Relaxed crystal structures

PrAsO3 (P21/m), relaxed in r2SCAN:
{"group": "P2_1/m", "cell": {"a": 4.413, "b": 5.28, "c": 6.144, "beta": 105.21}, "sites": [["Pr", "2e", 0.1632, 0.25, 0.2952], ["As", "2e", 0.4197, 0.25, 0.8537], ["O", "2e", 0.8273, 0.25, 0.8797], ["O", "4f", 0.3052, 0.002, 0.657]]}

LaAsO4 (P21/c), relaxed in r2SCAN:
{"group": "P2_1/c", "cell": {"a": 6.777, "b": 7.234, "c": 8.448, "beta": 126.32}, "sites": [["La", "4e", 0.1829, 0.1544, 0.2823], ["As", "4e", 0.3094, 0.6632, 0.1958], ["O", "4e", 0.1067, 0.6597, 0.6103], ["O", "4e", 0.1791, 0.0019, 0.7471], ["O", "4e", 0.3416, 0.6086, 0.0174], ["O", "4e", 0.3986, 0.2142, 0.1195]]}
